Relaxed structures: amorphous SiO2/HfO2 with an oxide layer of 75% Tb and 25% Th

Each slab has the added oxide between SiO2 below and HfO2 above. Learned potentials melted, quenched and relaxed it. DFT then relaxed only its middle, for up to 12 steps.

A slab (Hf24O109Si24Tb6Th2), relaxed in r2SCAN:
165
Lattice="10.5 0 0 0 10.5 0 0 0 29" pbc="T T F"
O 1.002 2.716 5.138
O 2.104 0.169 5.201
O 2.278 7.878 5.16
O 9.487 4.816 5.256
O 1.642 5.239 5.267
O 3.65 2.209 5.404
O 10.461 9.365 5.463
Si 0.465 4.179 5.681
Si 1.547 9.244 5.742
Si 2.14 1.703 5.753
O 4.192 6.049 5.846
O 9.032 7.354 5.846
O 7.857 9.764 5.809
O 6.905 5.936 5.904
Si 2.596 6.413 5.865
O 5.622 3.816 6.002
Si 8.516 5.862 6.117
O 6.033 1.217 6.175
Si 9.152 8.893 6.274
Si 4.952 2.414 6.351
Si 5.515 5.344 6.518
Si 6.982 0.121 6.877
O 0.287 3.91 7.271
O 1.738 9.137 7.346
O 2.01 1.713 7.389
O 2.138 6.531 7.42
O 8.753 5.523 7.681
O 6.092 9.52 7.707
O 8.085 0.843 7.861
O 4.447 2.524 7.902
O 9.304 9.105 7.91
O 5.449 5.414 8.154
Si 2.284 7.912 8.242
O 3.814 0.083 8.269
Si 3.244 1.565 8.431
Si 9.769 4.477 8.371
O 3.886 8.082 8.491
Si 4.805 9.402 8.678
Si 8.826 10.325 8.956
O 8.675 3.478 9.104
O 0.196 5.016 9.622
Si 5.324 5.489 9.724
O 1.841 7.683 9.79
O 9.894 0.534 9.874
O 2.997 1.637 9.99
O 7.653 9.707 9.996
O 3.777 5.708 10.134
O 4.938 9.571 10.25
O 6.077 4.101 10.271
Si 7.752 3.797 10.389
O 6.178 6.699 10.396
Si 2.781 6.807 10.809
O 2.203 3.786 10.86
Si 0.895 4.687 11.07
O 8.21 5.223 11.056
Si 2.7 2.333 11.409
O 7.808 2.631 11.485
Si 7.252 6.409 11.604
Si 7.509 9.324 11.56
O 1.634 6.063 11.718
O 8.129 7.771 11.742
Si 4.535 9.142 11.733
O 3.782 7.649 11.797
Tb 9.894 1.385 11.937
O 10.422 4.011 12.147
O 1.527 1.708 12.261
O 6.052 9.167 12.328
O 4.02 2.389 12.381
O 3.44 10.103 12.397
O 8.543 10.127 12.476
O 6.471 5.943 12.945
Th 6.079 3.462 13.013
O 0.735 9.965 13.303
Tb 9.594 8.412 13.538
Si 2.346 9.883 13.628
O 4.209 4.339 13.994
O 9.216 6.272 13.952
O 9.434 2.07 14.077
O 6.359 1.805 14.323
Tb 3.366 6.44 14.312
O 2.704 8.471 14.276
Th 10.105 4.328 14.431
Hf 3.319 2.533 14.534
O 2.602 0.599 14.697
O 1.53 3.125 14.947
O 7.673 4.077 14.853
O 7.837 8.385 14.909
Tb 7.129 6.313 15.155
O 1.295 6.336 15.324
Tb 0.457 1.026 15.493
Hf 7.841 2.063 15.617
O 4.956 6.604 15.681
O 0.028 8.876 15.705
O 8.793 0.31 15.99
O 4.285 2.536 16.206
Si 0.577 7.438 16.241
O 9.688 2.896 16.446
Hf 8.529 8.967 16.647
O 9.541 6.869 16.739
O 6.881 1.782 17.491
O 6.938 7.808 17.527
O 1.229 1.337 17.69
O 1.186 7.639 17.74
O 6.435 4.75 17.753
Hf 5.121 2.941 17.907
Tb 4.983 6.465 17.875
O 1.079 4.705 18.028
Hf 10.492 2.852 18.305
O 3.906 4.514 18.282
Hf 10.177 6.119 18.56
O 8.448 9.705 18.596
O 9.14 4.41 18.745
O 3.291 9.716 18.842
O 4.029 1.911 19.132
O 9.248 1.777 19.345
Hf 2.344 0.936 19.374
Hf 7.479 1.087 19.375
O 3.386 6.712 19.389
Hf 2.43 4.849 19.518
Hf 7.38 4.847 19.515
Hf 2.16 8.312 19.489
Hf 7.329 8.274 19.502
O 8.664 6.728 19.638
O 1.351 2.956 19.941
O 6.501 2.984 19.883
O 6.153 6.496 19.928
O 6.317 9.96 20.025
O 0.973 6.407 20.053
O 1.019 9.92 20.056
O 2.247 1.208 21.646
O 7.494 1.204 21.634
O 7.497 4.711 21.636
O 2.247 8.201 21.645
O 7.495 8.203 21.64
O 2.25 4.706 21.652
O 4.967 1.196 21.834
O 10.222 1.206 21.835
O 4.972 4.699 21.843
O 10.223 4.703 21.84
O 4.971 8.197 21.84
O 10.222 8.204 21.834
Hf 6.083 2.948 22.118
Hf 0.84 2.955 22.134
Hf 6.089 6.449 22.128
Hf 0.841 6.454 22.131
Hf 6.084 9.949 22.123
Hf 0.838 9.954 22.125
Hf 3.503 1.196 23.231
Hf 8.75 1.203 23.219
Hf 3.506 4.697 23.236
Hf 8.75 4.703 23.223
Hf 3.503 8.195 23.231
Hf 8.753 8.204 23.222
O 2.211 2.948 23.609
O 7.458 2.956 23.585
O 2.211 6.455 23.608
O 7.46 6.455 23.602
O 9.9 6.455 23.649
O 2.211 9.953 23.597
O 7.459 9.959 23.592
O 9.9 9.954 23.648
O 4.654 2.943 23.653
O 9.898 2.952 23.655
O 4.654 6.445 23.658
O 4.654 9.946 23.656

A slab (Hf24O109Si24Tb6Th2), relaxed in r2SCAN:
165
Lattice="10.5 0 0 0 10.5 0 0 0 30" pbc="T T F"
O 3.56 4.599 5.492
O 1.228 3.155 5.695
O 6.222 5.467 5.746
O 5.62 2.829 5.819
O 1.014 5.761 5.845
O 0.452 0.403 6.09
Si 5.069 4.354 6.139
Si 2.032 4.522 6.144
O 6.392 0.08 6.203
O 8.871 6.285 6.16
O 6.923 8.059 6.268
O 0.21 8.219 6.35
Si 7.275 6.494 6.501
Si 10.4 6.647 6.646
Si 0.953 1.858 6.656
Si 6.131 1.59 6.771
Si 10.399 9.663 7.022
Si 7.186 9.444 7.082
O 8.786 9.761 7.193
O 2.431 1.623 7.266
O 7.603 1.926 7.33
O 10.278 2.245 7.71
O 4.848 4.446 7.746
O 2.263 4.556 7.756
O 5.017 1.381 7.924
O 8.531 4.134 8.085
O 7.056 6.276 8.093
Si 8.781 2.547 8.217
O 0.083 6.417 8.256
Si 3.51 1.493 8.458
O 0.661 9.747 8.468
O 6.623 9.384 8.617
Si 3.548 4.322 8.715
Si 7.683 5.137 9.024
O 3.064 0.186 9.267
O 3.448 2.837 9.362
O 8.637 1.956 9.705
Si 10.156 6.54 9.802
O 6.625 4.355 9.946
O 3.634 5.377 9.924
O 8.679 5.952 10.021
Si 0.744 9.37 10.054
Si 6.457 9.181 10.238
O 10.251 8.089 10.301
O 4.871 9.268 10.464
O 0.614 5.545 10.642
O 2.188 8.856 10.628
Si 3.429 9.931 10.632
O 7.444 10.311 10.845
O 0.396 0.233 10.893
Si 7.919 1.328 11.018
O 6.798 7.88 11.205
O 6.627 2.17 11.425
O 0.674 2.94 11.369
Si 6.456 3.78 11.477
Si 3.952 5.169 11.497
O 3.407 0.463 11.83
O 4.868 3.895 11.831
Si 0.904 4.492 11.805
Si 0.143 1.468 11.921
O 4.768 6.424 12.062
O 9.039 1.487 12.183
O 2.491 4.854 12.21
O 7.465 4.496 12.463
Si 5.995 7.39 12.556
O 0.162 4.838 13.223
O 5.148 8.64 13.228
O 0.779 1.289 13.4
Tb 2.925 0.991 13.741
O 6.874 6.849 13.816
Tb 8.535 5.325 14.104
O 3.155 7.036 14.427
O 2.892 3.038 14.498
Tb 2.002 5.047 14.543
Si 4.179 8.309 14.475
O 3.225 9.594 14.843
O 8.38 3.29 15.007
O 9.686 10.138 15.154
O 9.159 7.454 15.411
Th 10.035 1.77 15.536
O 4.931 8.037 15.908
O 5.204 2.698 16.011
Si 9.608 8.848 16.114
O 1.016 3.63 16.296
O 1.32 6.255 16.252
Tb 6.982 7.409 16.279
Hf 6.97 3.154 16.495
Tb 2.477 8.026 16.521
O 1.436 0.918 16.565
Tb 3.058 2.538 16.607
O 7.514 5.246 16.575
O 8.011 1.467 16.87
O 0.454 8.914 17.099
O 8.308 9.104 17.122
Th 0.873 5.089 18.047
O 9.385 3.747 18.277
O 3.054 3.99 18.303
Hf 1.176 0.068 18.446
Hf 7.797 0.12 18.439
O 6.224 3.97 18.442
O 3.01 6.633 18.417
O 2.924 9.287 18.388
O 9.529 6.511 18.501
O 6.238 6.578 18.51
O 6.11 9.297 18.487
O 9.818 0.884 18.582
O 2.948 1.312 18.593
O 6.045 1.302 18.566
Hf 7.966 5.189 18.802
Hf 4.562 5.255 18.949
Hf 4.524 10.43 19.053
O 0.874 8.97 19.829
O 8.182 8.989 19.911
Hf 9.711 2.488 19.958
O 0.95 3.647 19.952
Hf 2.69 7.848 20.032
Hf 6.342 7.941 20.043
Hf 6.258 2.623 20.102
Hf 2.719 2.666 20.101
Hf 9.779 7.745 20.079
O 7.985 3.76 20.319
O 1.101 1.192 20.436
O 7.939 1.218 20.384
O 4.509 3.796 20.364
O 4.486 8.974 20.423
O 1.058 6.52 20.481
O 4.511 6.47 20.526
O 7.937 6.474 20.52
O 4.51 1.244 20.597
O 2.749 2.365 22.168
O 6.252 2.369 22.165
O 9.743 2.372 22.169
O 2.765 7.614 22.161
O 6.259 7.618 22.161
O 9.751 7.619 22.167
O 2.758 5.087 22.36
O 6.258 5.09 22.363
O 9.758 5.093 22.37
O 2.754 10.339 22.357
O 6.258 10.342 22.356
O 9.756 10.341 22.359
Hf 1.005 0.955 22.65
Hf 4.506 0.956 22.645
Hf 8.006 0.961 22.648
Hf 4.51 6.205 22.647
Hf 1.01 6.202 22.65
Hf 8.006 6.208 22.653
Hf 2.76 8.867 23.745
Hf 6.259 8.87 23.745
Hf 2.756 3.619 23.753
Hf 6.255 3.619 23.753
Hf 9.753 3.62 23.757
Hf 9.757 8.872 23.75
O 1 2.323 24.123
O 4.505 2.325 24.12
O 7.999 2.327 24.125
O 1.015 7.573 24.117
O 4.513 7.576 24.118
O 8.003 7.578 24.125
O 1.01 4.765 24.183
O 4.504 4.769 24.178
O 8.005 4.77 24.182
O 1.008 10.014 24.176
O 4.507 10.018 24.17
O 8.009 10.021 24.173

A slab (Hf24O109Si24Tb6Th2), relaxed in r2SCAN:
165
Lattice="10.5 0 0 0 10.5 0 0 0 29" pbc="T T F"
O 8.038 7.598 5.085
O 9.515 9.741 5.108
O 1.297 8.131 5.171
O 1.598 0.231 5.335
O 1.614 5.299 5.288
O 8.597 4.931 5.471
O 2.584 2.646 5.585
O 6.602 9.758 5.564
Si 8.099 9.102 5.715
Si 0.568 9.525 5.668
O 4.185 0.449 6.046
Si 8.619 6.443 6.049
Si 1.216 6.733 6.011
O 0.085 3.268 6.083
Si 1.607 3.85 6.093
Si 2.69 1.112 6.168
Si 9.147 3.828 6.546
O 10.165 6.702 6.451
O 7.977 2.748 6.712
Si 5.559 10.349 6.704
O 2.138 6.81 7.347
O 8.351 9.051 7.327
O 0.426 9.484 7.295
O 7.773 6.522 7.422
O 6.371 1.012 7.451
O 2.039 4.202 7.611
O 2.243 1.185 7.737
O 9.152 0.88 7.912
Si 7.746 1.691 7.908
O 5.19 9.317 7.936
O 9.245 4.48 8.055
Si 9.56 9.828 8.082
O 4.403 2.983 8.328
Si 2.451 5.575 8.359
Si 8.066 5.465 8.602
O 4.051 5.562 8.605
O 6.657 4.666 8.682
Si 3.352 1.808 8.831
Si 5.095 4.303 9.023
O 7.509 2.243 9.433
O 4.205 0.626 9.468
Si 4.821 9.611 9.495
O 9.483 9.408 9.63
O 1.515 5.74 9.675
O 2.49 2.475 10.007
O 8.474 6.122 10.022
O 3.601 8.601 10.008
O 0.189 1.102 10.383
O 6.088 9.559 10.451
O 5.468 3.769 10.568
Si 6.902 2.908 10.778
Si 1.212 2.197 10.925
O 0.392 3.578 10.909
Si 10.256 10.113 10.868
O 1.142 9.309 10.963
Si 1.08 5.034 11.054
Si 2.652 8.827 11.306
O 7.963 4.044 11.453
Si 8.696 5.549 11.528
O 10.328 5.784 11.832
O 2.455 4.808 11.866
O 6.673 1.916 12.008
O 3.397 10.106 12.06
O 9.297 10.23 12.168
O 2.364 7.583 12.294
Tb 6.935 10.204 12.274
O 1.753 1.793 12.42
O 7.92 6.155 12.79
Si 2.594 0.557 13.093
O 4.598 5.984 13.1
Si 3.403 4.899 13.162
O 6.174 8.204 13.244
Tb 6.46 4.34 13.435
O 4.25 3.583 13.57
O 1.463 10.062 13.762
O 9.642 7.973 14.076
Th 1.208 7.352 14.182
O 3.561 1.05 14.292
O 2.373 5.159 14.434
Hf 7.665 7.685 14.379
O 7.881 9.822 14.407
Th 9.855 0.026 14.698
O 7.706 3.184 14.715
Hf 4.843 7.23 14.702
O 3.144 8.182 14.904
O 6.577 5.902 15.112
Tb 3.048 3.074 15.417
O 1.466 1.472 15.826
O 6.1 8.426 15.779
Tb 2.801 10.103 15.844
Si 8.677 3.317 15.986
O 9.766 4.495 16.028
O 0.668 9.059 16.002
O 9.398 1.85 16.181
O 4.392 6.359 16.501
O 4.87 3.377 16.703
O 7.567 3.582 17.314
Hf 5.765 5.221 17.258
O 4.564 10.424 17.361
O 2.091 3.429 17.517
Tb 5.997 1.682 17.642
O 9.672 7.136 17.572
O 7.238 10.288 17.61
Hf 0.717 1.662 17.692
O 1.825 7.017 17.682
Hf 5.933 8.766 17.725
Tb 0.424 5.171 17.78
O 6.844 6.9 17.8
O 1.97 10.354 17.859
O 9.988 0.085 18.103
Hf 0.487 8.637 18.074
O 10.079 3.03 18.544
O 4.356 5.159 18.849
O 4.322 8.506 19.005
O 4.421 1.791 19.2
Hf 3.186 3.464 19.205
Hf 3.106 6.852 19.175
Hf 8.373 6.932 19.169
Hf 3.356 10.455 19.218
Hf 8.366 3.627 19.296
Hf 8.388 10.288 19.257
O 9.517 5.308 19.439
O 1.863 1.697 19.616
O 7.384 1.706 19.557
O 6.999 5.109 19.642
O 9.55 8.615 19.579
O 7.017 8.729 19.643
O 1.91 5.135 19.695
O 1.851 8.626 19.716
O 2.998 3.424 21.327
O 8.25 3.424 21.331
O 3 6.924 21.323
O 8.252 6.923 21.329
O 3 10.424 21.325
O 8.25 10.424 21.329
O 0.47 3.425 21.521
O 5.72 3.422 21.521
O 0.471 6.925 21.52
O 5.724 6.923 21.52
O 0.471 10.424 21.517
O 5.722 10.424 21.521
Hf 1.586 1.675 21.808
Hf 6.838 1.674 21.813
Hf 1.585 5.175 21.807
Hf 6.837 5.172 21.811
Hf 1.587 8.674 21.806
Hf 6.838 8.674 21.811
Hf 4.249 3.421 22.911
Hf 9.5 3.423 22.915
Hf 4.25 6.923 22.908
Hf 9.501 6.924 22.913
Hf 4.25 10.422 22.911
Hf 9.503 10.422 22.912
O 0.148 1.672 23.335
O 2.955 1.676 23.283
O 5.397 1.673 23.338
O 8.207 1.676 23.288
O 0.147 5.174 23.336
O 2.954 5.178 23.282
O 5.395 5.172 23.333
O 8.205 5.175 23.287
O 0.149 8.674 23.334
O 2.956 8.677 23.28
O 5.397 8.672 23.334
O 8.206 8.676 23.286

A slab (Hf24O109Si24Tb6Th2), relaxed in r2SCAN:
165
Lattice="10.5 0 0 0 10.5 0 0 0 29" pbc="T T F"
O 3.55 8.438 5.015
O 6.117 7.909 5.076
O 8.722 7.001 5.247
O 0.806 8.001 5.209
O 2.307 5.9 5.456
Si 2.321 7.546 5.637
O 5.354 0.035 5.674
O 6.654 5.325 5.717
Si 4.986 8.916 5.701
Si 7.18 6.887 5.807
O 6.625 2.439 6.079
Si 10.06 7.42 6.113
O 7.717 10.283 6.543
Si 6.469 0.862 6.599
O 0.992 3.598 6.65
Si 6.401 3.985 6.66
Si 1.484 5.181 6.704
O 0.138 6.085 6.874
O 4.889 4.062 7.229
O 9.618 8.591 7.165
O 7.299 7.582 7.293
O 2.421 7.739 7.252
O 4.834 8.659 7.308
Si 8.091 9.01 7.53
O 7.447 4.266 7.859
O 2.571 5.163 7.93
Si 1.266 2.675 7.985
O 0.709 1.144 8.097
Si 3.432 8.661 8.102
O 2.777 10.134 8.095
O 6.251 1.048 8.224
O 2.889 2.609 8.176
Si 3.678 4.028 8.296
Si 1.465 0.001 8.979
O 8.013 9.544 9.029
O 0.569 3.539 9.162
Si 7.264 5.37 9.198
O 8.589 6.191 9.32
O 0.564 9.3 9.394
Si 6.758 0.046 9.527
O 6.022 6.558 9.511
O 3.698 7.926 9.511
O 4.217 4.237 9.815
O 5.743 9.34 10.011
Si 5.185 7.799 10.159
Tb 9.708 7.829 10.153
O 1.98 0.712 10.403
O 6.816 4.299 10.38
O 7.353 0.868 10.734
Si 0.292 3.553 10.707
Si 5.348 3.949 10.958
O 0.743 6.632 11.018
O 9.485 4.399 11.075
O 10.441 2.086 11.316
O 5.265 2.407 11.47
O 1.577 4.136 11.601
Si 1.02 0.921 11.662
O 4.851 7.522 11.774
O 8.802 8.458 12.014
Si 1.285 5.712 12.149
O 0.175 10.24 12.324
O 5.038 4.688 12.406
Si 9.129 4.752 12.608
Tb 7.263 1.741 12.652
O 7.955 5.792 12.73
O 2.617 6.322 12.818
Si 3.54 7.68 12.763
O 2.761 9.045 12.813
O 1.822 1.497 12.957
Si 9.4 9.483 13.043
Tb 3.736 2.682 13.067
O 0.078 5.28 13.261
O 8.818 3.346 13.392
O 8.27 10.493 13.703
Th 6.256 6.04 14.023
O 5.666 2.233 14.204
O 4.312 7.527 14.247
Tb 0.44 2.937 14.257
O 10.182 8.964 14.402
Tb 1.796 10.05 14.486
O 2.481 3.754 14.594
O 3.526 1.049 14.902
O 7.176 7.607 15.016
Si 4.835 1.752 15.537
O 0.441 1.168 15.562
Si 3.711 7.457 15.796
Tb 8.46 9.114 15.76
O 2.253 8.164 15.887
O 0.445 4.414 15.995
O 7.424 4.825 15.957
O 3.916 5.838 16.106
O 4.439 3.137 16.377
O 5.708 0.77 16.459
Hf 2.484 4.31 16.475
Hf 9.294 5.202 16.724
O 9.793 7.149 16.69
O 4.82 8.181 16.701
Hf 0.255 1.239 17.535
O 9.331 2.683 17.487
O 9.825 9.805 17.53
O 1.767 2.688 17.715
Th 5.812 4.69 17.685
Hf 0.773 8.117 17.736
O 1.769 6.302 17.82
O 7.274 9.706 17.936
O 1.807 10.008 17.864
O 7.304 6.573 17.951
O 6.735 2.725 18.219
Hf 5.925 8.092 18.323
Hf 5.89 0.834 18.418
O 3.668 4.393 18.485
O 9.415 4.887 18.706
O 4.807 6.591 19.044
O 4.137 1.478 19.128
O 4.853 9.6 19.112
Hf 8.433 2.837 19.303
O 9.66 1.105 19.427
O 9.819 7.986 19.368
Hf 8.705 9.809 19.428
Hf 2.713 2.86 19.485
Hf 2.897 6.19 19.459
Hf 2.95 10.07 19.483
Hf 8.448 6.421 19.608
O 2.111 8.139 19.793
O 7.222 0.989 19.982
O 7.214 4.649 19.979
O 7.235 8.146 20.046
O 1.769 1.13 20.058
O 1.792 4.6 20.11
O 3.102 2.872 21.657
O 8.351 2.869 21.656
O 3.102 6.36 21.656
O 8.351 6.366 21.655
O 3.105 9.861 21.651
O 8.357 9.863 21.655
O 0.572 2.864 21.846
O 5.822 2.866 21.85
O 0.573 6.363 21.847
O 5.828 9.862 21.844
O 5.823 6.364 21.852
O 0.577 9.864 21.854
Hf 1.689 1.115 22.136
Hf 6.94 1.116 22.132
Hf 1.692 4.615 22.138
Hf 6.941 4.615 22.138
Hf 1.692 8.113 22.134
Hf 6.943 8.113 22.137
Hf 4.354 2.864 23.242
Hf 9.603 2.864 23.24
Hf 4.354 6.362 23.243
Hf 9.605 6.363 23.241
Hf 4.357 9.861 23.235
Hf 9.604 9.863 23.243
O 3.057 1.116 23.607
O 8.305 1.118 23.608
O 3.058 4.621 23.616
O 8.309 4.621 23.613
O 3.061 8.114 23.606
O 8.311 8.116 23.613
O 0.248 1.115 23.665
O 5.499 1.111 23.657
O 0.252 4.612 23.664
O 5.502 4.611 23.667
O 0.254 8.111 23.663
O 5.504 8.116 23.664

A slab (Hf24O109Si24Tb6Th2), relaxed in r2SCAN:
165
Lattice="10.5 0 0 0 10.5 0 0 0 29" pbc="T T F"
O 10.174 3.996 5.137
O 0.719 6.55 5.205
O 10.313 9.225 5.298
O 7.575 3.194 5.439
O 9.475 1.37 5.528
O 2.319 4.42 5.515
O 6.128 1.006 5.615
Si 9.132 2.937 5.845
O 4.923 3.544 5.79
Si 0.816 5 5.769
Si 0.765 8.012 5.908
O 2.261 8.677 5.968
Si 6.217 2.586 6.116
O 4.152 6.164 6.058
Si 10.264 0.127 6.182
O 5.412 8.695 6.191
Si 3.755 4.588 6.288
O 3.888 0.28 6.368
O 1.303 0.606 6.398
Si 5.433 10.312 6.509
Si 2.505 10.096 6.771
Si 4.936 7.294 6.934
O 9.269 3.171 7.449
O 0.504 5.069 7.367
O 6.242 6.45 7.381
O 0.287 7.834 7.453
O 9.679 10.195 7.645
O 6.409 2.52 7.741
O 8.171 8.088 7.802
O 3.454 4.271 7.852
O 6.099 10.469 7.992
Si 9.75 4.507 8.235
O 4.032 7.667 8.238
Si 9.619 8.668 8.203
O 8.523 5.543 8.361
Si 7.463 6.754 8.374
O 2.544 9.824 8.363
Si 6.594 1.3 8.802
O 8.079 0.994 9.242
Si 3.081 8.553 9.18
O 2.022 2.783 9.33
Si 3.046 4.04 9.386
O 1.799 7.677 9.567
O 10.219 3.862 9.687
O 9.592 9.127 9.776
O 10.466 1.156 9.95
O 6.919 7.02 9.864
Si 9.178 0.204 10.165
O 5.694 1.345 10.171
Si 0.647 2.594 10.182
O 4.383 3.618 10.205
O 2.449 5.285 10.225
O 3.819 9.031 10.565
Si 1.613 6.581 10.749
Si 4.874 2.406 11.121
O 0.142 6.326 11.219
Si 6.956 6.839 11.486
O 8.45 0.099 11.596
O 1.183 2.42 11.731
O 3.708 1.554 11.822
O 7.049 5.267 11.808
O 1.861 10.213 11.815
O 2.275 7.459 12.032
Si 2.929 8.977 11.973
O 5.639 7.554 12.124
O 8.072 7.858 12.088
Th 6.447 9.758 12.14
O 5.96 2.87 12.23
Si 2.162 1.251 12.348
Si 6.201 4.364 12.88
Tb 10.102 7.519 12.994
O 4.853 5.02 13.348
O 3.812 9.148 13.298
O 2.117 1.237 13.933
O 7.27 4.15 14.119
O 6.596 9.945 14.129
Tb 4.544 7.018 14.178
O 9.435 5.979 14.316
O 0.454 9.018 14.336
Si 8.044 5.468 14.935
O 7.007 6.718 15.03
O 2.393 7.11 15
Th 2.117 9.623 15.469
Tb 2.292 2.469 15.78
Tb 7.49 2.441 15.91
O 3.418 4.422 15.914
Tb 6.984 8.92 15.984
O 8.345 0.52 16.119
O 3.795 0.768 16.106
O 4.848 8.08 16.074
O 8.353 4.492 16.221
Hf 1.951 5.677 16.239
O 0.774 0.958 16.381
O 0.691 4.05 16.363
O 5.976 2.406 17.485
Hf 9.758 0.506 17.583
O 0.546 9.257 17.728
O 8.847 2.512 17.814
Hf 9.724 4.464 17.848
O 3.136 6.216 17.831
O 0.584 6.251 17.76
O 8.458 9.194 17.842
O 5.835 9.645 17.804
O 3.15 2.477 17.945
O 5.792 6.143 17.883
O 3.204 9.481 17.913
Hf 4.478 0.765 18.013
Tb 4.587 4.296 17.979
O 8.584 6.203 18.019
Hf 4.638 7.821 18.127
Hf 9.832 7.765 18.46
O 0.788 0.899 19.211
O 0.819 4.162 19.209
Hf 7.314 2.504 19.381
Hf 7.127 6.019 19.433
Hf 1.882 9.577 19.418
Hf 1.941 2.518 19.52
Hf 1.952 6.049 19.494
Hf 7.159 9.632 19.463
O 6.035 0.9 19.58
O 6.165 4.176 19.55
O 6.062 7.874 19.637
O 8.592 0.698 19.76
O 8.656 4.291 19.787
O 0.795 7.787 19.849
O 3.303 0.73 19.862
O 3.284 4.371 19.892
O 3.326 7.74 19.866
O 8.557 7.824 19.997
O 2.195 2.544 21.542
O 7.446 2.546 21.547
O 2.187 6.03 21.545
O 7.436 6.03 21.547
O 2.194 9.534 21.544
O 7.446 9.534 21.545
O 4.72 2.539 21.739
O 9.969 2.536 21.737
O 4.713 6.038 21.746
O 9.963 6.032 21.741
O 4.716 9.535 21.741
O 9.97 9.531 21.733
Hf 3.605 0.789 22.029
Hf 8.856 0.783 22.027
Hf 3.599 4.287 22.032
Hf 8.846 4.283 22.033
Hf 3.599 7.785 22.032
Hf 8.851 7.781 22.029
Hf 0.937 2.535 23.125
Hf 6.188 2.538 23.129
Hf 0.932 6.031 23.129
Hf 6.183 6.036 23.133
Hf 0.936 9.531 23.125
Hf 6.186 9.535 23.127
O 2.227 0.787 23.493
O 7.479 0.788 23.494
O 2.223 4.284 23.503
O 7.473 4.287 23.508
O 2.224 7.783 23.5
O 7.476 7.783 23.498
O 5.039 0.787 23.555
O 10.289 0.781 23.552
O 5.032 4.287 23.561
O 10.282 4.282 23.559
O 5.035 7.79 23.562
O 10.285 7.784 23.557
